Relaxed surfaces of Zr5Ti7O24 (Pc)

Miller indices refer to the conventional cell with roughly a = 5.4 Å, b = 14.5 Å, c = 11.5 Å, beta = 118.0°. A slab's termination, or an adsorbate's site, needn't be the most stable one. Unless it was free, the lattice is the bulk crystal's, which may come from another functional.

A (010) slab (48 O, 14 Ti and 10 Zr atoms), relaxed in RPBE:
72
Lattice="5.669 0 0 -0.014 10.1931 0 0 0 29.2207" pbc="T T F"
O 0.603 7.188 7.501
O 1.523 9.774 7.474
O 0.604 2.159 7.55
O 1.644 4.677 7.572
Ti 1.733 8.34 8.519
Ti 0.447 0.705 8.578
Ti 1.772 3.233 8.624
Ti 0.441 5.767 8.579
O 3.289 8.802 9.649
O 1.756 1.385 9.679
O 0.505 3.951 9.74
O 4.537 6.238 9.724
O 1.638 6.525 9.748
O 0.498 9.058 9.683
O 4.602 1.192 9.766
O 3.289 3.724 9.824
Zr 2.936 0.166 10.908
Zr 5.03 7.82 10.925
Zr 4.959 2.81 11.006
Zr 2.865 5.36 11.005
O 4.56 9.581 11.989
O 3.318 1.955 12.139
O 4.6 4.578 12.142
O 3.32 7.106 12.093
O 0.509 6.88 12.329
O 1.731 9.417 12.332
O 0.542 1.883 12.355
O 1.742 4.346 12.401
Zr 0.122 0.154 13.449
Ti 2.144 2.726 13.397
Ti 0.142 5.335 13.421
Ti 2.173 7.85 13.448
O 1.803 6.199 14.387
O 1.866 1.056 14.516
O 0.459 8.6 14.549
O 0.453 3.636 14.564
O 3.3 3.504 14.671
O 4.693 6.153 14.704
O 3.281 8.732 14.656
O 4.645 1.102 14.833
Ti 2.983 0.239 15.8
Ti 5.015 2.754 15.773
Zr 2.949 5.251 15.772
Ti 4.971 7.823 15.823
O 4.569 9.442 16.82
O 3.351 1.783 16.891
O 4.573 4.32 16.889
O 3.37 6.979 16.866
O 0.493 2.01 17.127
O 0.476 7.052 17.082
O 1.758 9.674 17.079
O 1.732 4.485 17.232
Zr 0.038 0.263 18.216
Zr 2.117 7.907 18.214
Zr 2.202 2.724 18.295
Zr 0.094 5.262 18.313
O 0.448 8.821 19.397
O 1.71 1.141 19.497
O 4.48 1.428 19.473
O 3.34 3.961 19.537
O 1.76 6.289 19.455
O 4.583 6.481 19.541
O 3.332 9.048 19.481
O 0.461 3.705 19.571
Ti 3.283 0.671 20.641
Ti 3.274 5.801 20.643
Ti 4.6 8.33 20.597
Ti 4.575 3.244 20.702
O 4.472 9.774 21.649
O 3.445 2.091 21.72
O 4.365 4.677 21.746
O 3.432 7.256 21.67

A (010) slab with H added as an adsorbate (1 H, 48 O, 14 Ti and 10 Zr atoms, net moment 1 μB), relaxed in RPBE with the first 56 atoms held:
73
Lattice="5.669 0 0 -0.014 10.1931 0 0 0 29.2207" pbc="T T F"
O 1.523 9.774 6.224
O 0.604 2.159 6.3
O 1.644 4.677 6.322
O 0.603 7.188 6.251
Ti 0.447 0.705 7.328
Ti 0.441 5.767 7.329
Ti 1.733 8.34 7.269
Ti 1.772 3.233 7.374
O 1.756 1.385 8.429
O 3.289 8.802 8.399
O 0.498 9.058 8.433
O 4.602 1.192 8.516
O 0.505 3.951 8.49
O 4.537 6.238 8.474
O 1.638 6.525 8.498
O 3.289 3.724 8.574
Zr 2.936 0.166 9.658
Zr 5.03 7.82 9.675
Zr 4.959 2.81 9.756
Zr 2.865 5.36 9.755
O 4.56 9.581 10.739
O 3.32 7.106 10.843
O 3.318 1.955 10.889
O 4.6 4.578 10.892
O 0.542 1.883 11.105
O 0.509 6.88 11.079
O 1.731 9.417 11.082
O 1.742 4.346 11.151
Ti 2.144 2.726 12.147
Zr 0.122 0.154 12.199
Ti 0.142 5.335 12.171
Ti 2.173 7.85 12.198
O 1.803 6.199 13.137
O 1.866 1.056 13.266
O 0.453 3.636 13.314
O 0.459 8.6 13.299
O 3.3 3.504 13.421
O 3.281 8.732 13.406
O 4.693 6.153 13.454
O 4.645 1.102 13.583
Ti 2.983 0.239 14.55
Ti 5.015 2.754 14.523
Zr 2.949 5.251 14.522
Ti 4.971 7.823 14.573
O 3.351 1.783 15.641
O 4.573 4.32 15.639
O 3.37 6.979 15.616
O 4.569 9.442 15.57
O 0.476 7.052 15.832
O 1.758 9.674 15.829
O 0.493 2.01 15.877
O 1.732 4.485 15.982
Zr 0.038 0.263 16.966
Zr 2.202 2.724 17.045
Zr 2.117 7.907 16.964
Zr 0.094 5.262 17.063
O 0.439 8.812 18.138
O 1.724 1.137 18.239
O 4.497 1.42 18.229
O 1.797 6.29 18.217
O 3.315 9.017 18.236
O 0.484 3.708 18.328
O 3.364 3.974 18.298
O 4.703 6.449 18.39
Ti 4.608 8.265 19.298
Ti 3.31 0.645 19.409
Ti 3.249 5.731 19.357
Ti 4.602 3.228 19.47
O 4.454 9.733 20.396
O 3.47 2.076 20.485
O 4.378 4.643 20.528
O 3.451 7.218 20.668
H 3.634 7.131 21.615

A (010) slab with H added as an adsorbate (1 H, 48 O, 14 Ti and 10 Zr atoms, net moment 1 μB), relaxed in RPBE with the first 56 atoms held:
73
Lattice="5.669 0 0 -0.014 10.1931 0 0 0 29.2207" pbc="T T F"
O 1.523 9.774 6.224
O 0.604 2.159 6.3
O 1.644 4.677 6.322
O 0.603 7.188 6.251
Ti 0.447 0.705 7.328
Ti 0.441 5.767 7.329
Ti 1.733 8.34 7.269
Ti 1.772 3.233 7.374
O 1.756 1.385 8.429
O 3.289 8.802 8.399
O 0.498 9.058 8.433
O 4.602 1.192 8.516
O 0.505 3.951 8.49
O 4.537 6.238 8.474
O 1.638 6.525 8.498
O 3.289 3.724 8.574
Zr 2.936 0.166 9.658
Zr 5.03 7.82 9.675
Zr 4.959 2.81 9.756
Zr 2.865 5.36 9.755
O 4.56 9.581 10.739
O 3.32 7.106 10.843
O 3.318 1.955 10.889
O 4.6 4.578 10.892
O 0.542 1.883 11.105
O 0.509 6.88 11.079
O 1.731 9.417 11.082
O 1.742 4.346 11.151
Ti 2.144 2.726 12.147
Zr 0.122 0.154 12.199
Ti 0.142 5.335 12.171
Ti 2.173 7.85 12.198
O 1.803 6.199 13.137
O 1.866 1.056 13.266
O 0.453 3.636 13.314
O 0.459 8.6 13.299
O 3.3 3.504 13.421
O 3.281 8.732 13.406
O 4.693 6.153 13.454
O 4.645 1.102 13.583
Ti 2.983 0.239 14.55
Ti 5.015 2.754 14.523
Zr 2.949 5.251 14.522
Ti 4.971 7.823 14.573
O 3.351 1.783 15.641
O 4.573 4.32 15.639
O 3.37 6.979 15.616
O 4.569 9.442 15.57
O 0.476 7.052 15.832
O 1.758 9.674 15.829
O 0.493 2.01 15.877
O 1.732 4.485 15.982
Zr 0.038 0.263 16.966
Zr 2.202 2.724 17.045
Zr 2.117 7.907 16.964
Zr 0.094 5.262 17.063
O 0.473 8.805 18.089
O 1.758 6.281 18.208
O 4.605 1.38 18.318
O 0.446 3.672 18.331
O 3.266 3.892 18.341
O 4.604 6.424 18.326
O 3.352 9.058 18.322
O 1.724 1.151 18.47
H 1.094 1.504 19.12
Ti 4.655 8.207 19.315
Ti 3.228 5.806 19.435
Ti 4.545 3.248 19.496
Ti 3.552 0.53 19.633
O 4.344 4.683 20.526
O 3.413 7.235 20.464
O 4.751 9.652 20.47
O 3.586 2.056 20.603

A (10-1) slab (96 O, 28 Ti and 20 Zr atoms), relaxed in r2SCAN with the first 56 atoms held:
144
Lattice="10.0284 0 0 0 14.392 0 0 0 24.9694" pbc="T T F"
O 5.906 0.114 10.498
O 0.942 0.325 10.468
O 9.83 7.033 10.48
O 4.81 7.057 10.464
Ti 7.511 1.201 10.841
Ti 8.166 6.015 10.785
Ti 3.145 6.077 10.768
Ti 2.567 1.217 10.871
Zr 7.793 10.697 11.042
Zr 2.827 10.779 11.064
Zr 0.319 3.621 11.217
Zr 5.287 3.667 11.245
Zr 10.008 13.25 11.4
Ti 5.647 8.341 11.501
Ti 0.643 8.361 11.485
Ti 5.063 13.173 11.508
O 7.311 7.336 11.777
O 2.31 7.384 11.783
O 8.303 14.298 11.921
O 3.476 14.355 11.935
O 1.876 2.501 12.02
O 8.742 4.753 11.997
O 3.735 4.866 12.008
O 6.84 2.414 12.052
O 4.21 9.54 12.096
O 9.226 9.513 12.104
O 1.503 12.036 12.118
O 6.459 11.957 12.08
O 4.337 2.61 12.899
O 1.204 4.816 12.925
O 1.693 9.523 12.87
O 6.714 9.499 12.852
O 8.961 12.007 12.877
O 3.958 12.059 12.895
O 9.396 2.445 12.971
O 6.255 4.774 12.953
O 9.82 7.335 13.14
O 5.953 14.067 13.144
O 4.812 7.359 13.156
O 0.888 14.277 13.174
Ti 8.155 8.315 13.444
Ti 3.148 8.377 13.461
Ti 2.493 13.191 13.517
Ti 7.577 13.175 13.547
Zr 7.837 3.613 13.74
Zr 2.775 3.695 13.718
Zr 0.269 10.725 13.921
Zr 5.329 10.771 13.893
Zr 4.99 1.142 14.075
Ti 0.045 1.219 14.184
Ti 5.653 6.031 14.161
Ti 0.628 6.051 14.177
O 7.32 7.008 14.459
O 2.293 7.056 14.452
O 8.486 0.037 14.611
O 3.285 0.094 14.597
O 1.624 9.467 7.534
O 6.556 9.52 7.546
O 9.143 11.974 7.545
O 4.012 2.364 7.556
O 1.499 4.943 7.616
O 6.537 4.861 7.635
O 3.992 12.139 7.595
O 9.112 2.274 7.673
O 4.471 7.222 7.704
O 9.448 7.253 7.698
O 6.467 14.146 7.658
O 1.178 14.35 7.729
Ti 7.916 8.367 8.145
Ti 2.978 8.39 8.177
Ti 7.852 13.094 8.289
Ti 2.618 13.172 8.252
Zr 2.797 3.645 8.522
Zr 5.117 1.039 8.574
Zr 7.861 3.609 8.565
Ti 0.545 6.119 8.641
Ti 5.569 6.065 8.635
Zr 0.308 10.687 8.59
Zr 5.322 10.804 8.577
Ti 0.12 1.134 8.683
O 2.137 7.148 9.135
O 7.14 7.102 9.126
O 3.449 0.031 9.234
O 8.752 9.519 9.25
O 3.752 9.642 9.252
O 6.896 11.892 9.296
O 1.801 11.961 9.333
O 8.689 14.354 9.317
O 6.514 2.303 9.361
O 1.426 2.413 9.356
O 4.215 4.88 9.378
O 9.231 4.889 9.365
O 3.968 2.366 10.205
O 6.731 4.837 10.229
O 1.708 4.887 10.223
O 9.336 11.763 10.247
O 8.934 2.375 10.268
O 1.266 9.63 10.304
O 6.223 9.604 10.278
O 4.37 11.935 10.318
O 3.755 9.651 14.647
O 1.429 2.422 14.722
O 9.229 4.841 14.737
O 4.216 4.86 14.739
O 8.756 9.577 14.659
O 6.895 11.863 14.671
O 1.814 11.954 14.705
O 6.489 2.399 14.761
O 3.955 2.331 15.631
O 8.994 2.301 15.628
O 1.703 4.899 15.578
O 6.706 4.898 15.606
O 1.249 9.599 15.678
O 6.239 9.57 15.659
O 9.367 11.837 15.693
O 4.398 11.945 15.707
O 6.058 0.037 15.829
O 4.637 7.122 15.795
O 9.66 7.113 15.798
O 1.035 0.176 15.866
Ti 3.065 6.091 16.307
Ti 8.088 6.069 16.31
Ti 2.641 1.118 16.373
Ti 7.609 1.127 16.364
Zr 0.34 3.598 16.413
Zr 5.336 3.616 16.419
Zr 2.864 10.724 16.389
Zr 7.803 10.705 16.364
Ti 0.441 8.386 16.759
Ti 5.467 8.355 16.771
Ti 5.229 13.158 16.78
Zr 0.209 13.152 16.85
O 6.98 7.241 17.236
O 1.95 7.258 17.229
O 6.609 2.328 17.346
O 1.649 2.351 17.345
O 4.025 4.913 17.327
O 9.054 4.889 17.324
O 3.731 14.336 17.292
O 8.635 0.018 17.373
O 4.131 9.458 17.424
O 9.111 9.474 17.411
O 6.573 12.035 17.402
O 1.684 11.928 17.495

A (010) slab (48 O, 14 Ti and 10 Zr atoms), relaxed in r2SCAN with the first 32 atoms held:
72
Lattice="5.3517 0 0 -0.0148 10.0284 0 0 0 29.4652" pbc="T T F"
O 1.517 6.265 12.311
O 0.558 8.751 12.289
O 1.497 1.214 12.353
O 4.098 1.71 12.429
O 0.575 3.744 12.403
O 3.347 4.221 12.415
O 4.109 6.717 12.406
O 3.331 9.233 12.389
Ti 2.749 0.64 13.588
Ti 4.688 3.152 13.614
Ti 2.726 5.665 13.568
Ti 4.699 8.173 13.552
O 3.021 7.332 14.544
O 3.022 2.305 14.592
O 4.382 4.817 14.594
O 4.39 9.836 14.57
O 0.353 2.318 14.921
O 1.722 4.822 14.895
O 0.339 7.32 14.873
O 1.699 9.831 14.871
Ti 0.057 0.651 15.898
Ti 2.03 3.159 15.913
Ti 0.066 5.655 15.877
Ti 2.005 8.166 15.852
O 1.415 6.724 17.036
O 0.664 9.235 17.05
O 1.441 1.703 17.06
O 0.663 4.219 17.076
O 4.166 6.228 17.112
O 3.244 8.758 17.062
O 4.201 1.251 17.155
O 3.241 3.737 17.176
O 2.155 0.565 7.434
O 1.425 4.179 7.521
O 4.207 3.427 7.587
O 4.112 6.56 7.661
Zr 3.074 4.849 8.403
Ti 0.322 3.273 8.61
Ti 2.202 0.391 9.047
Ti 4.576 7.498 9.061
O 0.805 1.687 9.768
O 3.589 9.01 9.759
O 0.919 9.135 9.809
O 4.464 4.114 9.87
O 0.635 6.68 9.946
O 3.458 1.489 10.037
O 1.712 4.151 9.983
O 3.363 6.465 10.027
Zr 4.959 0.341 11.016
Zr 2.118 7.875 11.094
Zr 2.367 2.755 11.267
Zr 5.181 5.327 11.305
Zr 2.512 0.313 18.16
Zr 5.035 7.769 18.198
Zr 4.801 2.861 18.371
Zr 2.276 5.356 18.45
O 0.695 1.451 19.438
O 0.775 6.503 19.428
O 3.318 1.666 19.519
O 4.38 9.165 19.482
O 1.781 9.129 19.595
O 0.921 3.996 19.706
O 3.603 4.121 19.656
O 3.474 6.702 19.697
Ti 1.907 2.484 20.405
Ti 4.871 5.405 20.418
Ti 2.99 8.288 20.855
Zr 0.391 9.864 21.062
O 1.444 1.546 21.805
O 1.524 8.441 21.879
O 4.094 9.194 21.944
O 4.824 5.579 22.031

A (011) slab (96 O, 28 Ti and 20 Zr atoms), relaxed in r2SCAN with the first 69 atoms held:
144
Lattice="5.3517 0 0 -0.0148 17.5413 0 0 0 31.3203" pbc="T T F"
Ti 4.755 15.121 11.635
O 0.616 13.743 11.779
O 3.172 16.637 11.774
Ti 2.03 6.741 12.161
Zr 5.325 0.93 12.345
O 1.517 11.473 12.65
O 4.382 8.771 12.767
O 0.689 2.797 12.901
O 1.722 8.527 12.943
Ti 2.726 10.099 12.876
O 3.299 3.029 13.133
O 4.109 11.654 13.075
Zr 4.985 4.585 13.268
Zr 2.301 13.331 13.285
O 3.241 6.036 13.357
O 4.131 15.029 13.483
O 1.746 0.607 13.679
O 0.663 6.393 13.695
Ti 2.743 16.573 13.752
O 1.53 15.179 13.896
O 4.392 0.276 13.972
Ti 0.066 8.198 14.188
Ti 2.086 2.417 14.376
O 0.558 12.912 14.677
O 3.021 10.25 14.803
O 1.462 4.183 14.929
Ti 4.699 11.545 14.925
O 0.339 9.973 14.98
O 3.331 13.106 15.13
O 4.213 4.517 15.214
Zr 2.459 6.024 15.32
Zr 5.127 14.757 15.346
O 4.166 7.512 15.364
O 3.313 16.375 15.592
O 1.415 7.859 15.728
Ti 4.793 0.473 15.816
O 3.165 1.808 15.767
O 0.503 2.022 15.846
O 0.576 16.567 15.985
Ti 2.005 9.654 16.234
Ti 0.074 3.9 16.472
O 1.482 14.284 16.758
O 0.644 5.695 16.922
O 4.39 11.661 16.871
O 1.699 11.411 17.039
Ti 2.735 12.942 16.993
O 3.259 5.996 17.239
O 4.084 14.505 17.208
Zr 4.956 7.491 17.295
O 3.244 9 17.411
Zr 2.272 16.102 17.407
O 4.121 0.306 17.618
O 1.709 3.675 17.715
Zr 2.641 1.922 17.764
O 0.664 9.282 17.796
O 4.414 3.286 17.924
O 1.466 0.344 18.067
Ti 0.043 11.053 18.322
Ti 2.109 5.337 18.538
O 3.008 13.071 18.933
O 0.561 15.689 18.862
O 1.438 7.085 19.006
O 0.338 12.808 19.132
Ti 4.674 14.357 19.068
O 4.134 7.493 19.197
O 3.332 15.951 19.26
Zr 5.162 0.019 19.449
Zr 2.479 8.902 19.37
O 4.186 10.365 19.533
O 0.561 2.52 7.516
O 1.356 11.045 7.47
O 1.66 13.957 7.687
O 4.577 14.033 7.665
Ti 0.512 12.485 8.078
Ti 1.672 3.724 8.263
Ti 0.437 15.44 8.434
O 1.574 8.408 8.453
O 0.555 17.255 8.503
O 1.605 5.595 8.645
O 4.279 5.99 8.708
Ti 2.762 7.139 8.929
O 3.375 0.231 9.018
O 3.174 3.063 8.998
O 3.945 8.841 9.01
Zr 4.945 1.546 9.081
Zr 2.246 10.167 9.133
O 4.308 11.989 9.212
Zr 3.116 13.765 9.162
O 1.505 12.296 9.669
O 1.829 15.372 9.673
O 0.686 3.539 9.79
O 4.5 15.234 9.76
Ti 5.332 5.448 10.041
Ti 2.217 17.165 10.234
O 0.635 10.008 10.533
O 1.363 1.308 10.633
O 3.026 7.339 10.741
Ti 4.676 8.722 10.742
O 0.353 7.135 10.854
O 4.103 1.783 10.999
O 3.382 10.28 11.038
Zr 2.505 3.183 11.169
O 4.144 4.63 11.266
Zr 5.138 11.9 11.252
O 3.435 13.513 11.345
O 0.475 16.635 11.593
O 1.42 5.006 11.656
O 3.29 1.817 19.748
Ti 4.62 3.353 19.837
O 3.384 4.975 19.81
O 0.592 4.747 19.914
O 1.375 10.679 19.961
O 0.5 1.985 20.199
Ti 1.947 12.585 20.354
Zr 5.07 6.452 20.557
O 1.573 17.293 20.885
O 4.257 14.401 20.99
O 0.607 8.329 21.236
O 1.605 14.231 21.171
Ti 2.653 15.831 21.206
O 4.287 17.182 21.232
O 3.259 8.666 21.33
O 3.336 11.764 21.404
Zr 5.008 10.285 21.555
Zr 2.172 1.628 21.678
O 3.846 3.294 21.717
O 4.243 5.906 22.235
O 0.761 12.125 22.188
Ti 1.941 8.214 22.509
Ti 5.115 13.893 22.514
O 1.383 3.438 22.563
Ti 2.859 4.872 22.819
O 1.807 6.44 23.03
O 3 16.083 22.967
Ti 4.598 17.069 22.992
O 0.64 0.966 23.101
Zr 2.691 11.568 23.248
O 3.49 1.216 23.276
Zr 4.916 2.73 23.298
O 1.455 9.768 23.267
O 4.131 10.281 23.341
O 0.202 15.48 23.284
O 3.861 13.175 23.641
O 3.698 4.111 24.205

A (001) slab (96 O, 28 Ti and 20 Zr atoms), relaxed in r2SCAN with the first 84 atoms held:
144
Lattice="5.3517 0 0 0 14.392 0 0 0 35.3136" pbc="T T F"
O 1.723 0.325 12.01
O 4.429 14.277 11.959
O 4.18 4.816 12.275
O 1.532 9.618 12.312
O 0.659 2.435 12.514
O 3.372 12.036 12.572
O 1.43 4.893 12.771
O 4.124 9.523 12.764
O 3.274 2.501 12.946
O 0.63 11.978 12.895
O 0.354 7.056 13.366
O 3.036 7.384 13.379
Ti 2.124 1.217 13.635
Ti 4.769 13.191 13.565
Zr 4.97 3.695 13.847
Zr 2.316 10.779 13.895
Ti 2.02 6.077 14.213
Ti 4.713 8.377 14.22
O 0.497 0.094 14.358
O 3.186 14.355 14.545
O 3.259 4.866 14.805
O 0.572 9.639 14.798
O 1.452 2.385 15.018
O 4.145 12.059 15.029
O 0.679 4.879 15.282
O 3.346 9.54 15.28
O 4.149 2.61 15.408
O 1.545 11.947 15.453
O 1.714 7.057 15.877
O 4.405 7.359 15.883
Zr 5.325 1.142 16.062
Ti 2.757 13.173 16.132
Zr 2.494 3.667 16.356
Zr 5.142 10.771 16.401
Ti 0.057 6.031 16.726
Ti 2.749 8.341 16.715
O 1.746 0.114 16.973
O 4.392 14.067 17.024
O 4.201 4.774 17.326
O 1.497 9.576 17.289
O 3.327 11.957 17.528
O 0.689 2.356 17.586
O 1.441 4.869 17.778
O 4.098 9.499 17.785
O 3.299 2.414 17.909
O 0.591 11.891 17.96
O 0.353 7.008 18.393
O 3.022 7.336 18.38
Ti 2.086 1.201 18.579
Ti 4.793 13.175 18.649
Zr 4.985 3.613 18.909
Zr 2.287 10.697 18.861
Ti 2.03 6.015 19.234
Ti 4.688 8.315 19.227
O 3.165 14.298 19.372
O 0.503 0.037 19.559
O 3.241 4.753 19.812
O 0.575 9.526 19.819
O 1.462 2.333 20.043
O 4.121 12.007 20.032
O 0.663 4.852 20.294
O 3.347 9.513 20.296
O 1.466 11.782 20.422
O 4.213 2.445 20.467
O 1.722 7.033 20.897
O 4.382 7.335 20.892
Ti 0.074 1.219 21.146
Zr 2.641 13.25 21.076
Zr 2.459 3.621 21.416
Zr 5.162 10.725 21.37
Ti 0.066 6.051 21.73
Ti 2.726 8.361 21.74
O 1.709 0.325 22.038
O 4.414 14.277 21.987
O 4.166 4.816 22.303
O 1.517 9.618 22.34
O 0.644 2.435 22.543
O 3.357 12.036 22.601
O 1.415 4.893 22.799
O 4.109 9.523 22.792
O 0.616 11.978 22.924
O 3.259 2.501 22.974
O 0.339 7.056 23.395
O 3.021 7.384 23.407
O 0.612 2.146 7.693
O 3.49 11.401 7.654
O 0.803 12.051 7.911
O 3.317 2.518 7.979
O 3.14 7.469 8.441
Ti 4.525 12.655 8.364
Ti 2.008 1.443 8.548
O 0.497 6.818 8.454
Zr 2.008 10.738 8.883
O 3.321 14.138 8.888
Zr 4.86 3.328 8.991
Ti 4.715 8.006 9.231
Ti 2.069 6.241 9.302
O 0.455 9.545 9.491
O 3.223 4.739 9.621
O 0.908 0.036 9.72
O 1.425 2.454 10.041
O 4.268 12.095 10.093
O 0.697 4.871 10.235
O 3.353 9.529 10.235
O 4.154 2.31 10.509
O 1.564 11.756 10.499
Zr 2.691 13.426 10.787
O 1.793 7.07 10.915
O 4.454 7.312 10.905
Ti 0.202 1.085 11.117
Zr 2.466 3.644 11.389
Zr 5.145 10.774 11.401
Ti 0.133 5.962 11.707
Ti 2.805 8.467 11.711
Ti 4.7 13.088 23.599
Ti 1.976 1.345 23.662
Zr 4.914 3.679 23.907
Zr 2.284 10.813 23.933
Ti 1.936 6.213 24.3
Ti 4.637 8.269 24.298
O 0.512 14.358 24.398
O 3.204 0.162 24.626
O 3.23 4.878 24.701
O 0.564 9.618 24.717
O 4.056 12.036 25.024
O 1.232 2.407 25.053
O 0.596 4.915 25.246
O 3.294 9.554 25.233
O 1.505 11.901 25.696
O 4.048 2.63 25.757
Zr 4.995 0.849 26.002
O 1.837 7.007 25.976
O 4.515 7.469 25.976
Ti 2.438 13.535 26.077
Zr 2.477 3.969 26.306
Zr 5.194 10.577 26.304
Ti 0.051 5.822 26.791
Ti 2.769 8.67 26.791
O 1.327 0.245 26.939
O 3.92 13.895 27.044
O 3.943 4.98 27.293
O 1.334 9.558 27.275
O 1.275 4.833 27.687
O 4.015 9.662 27.66
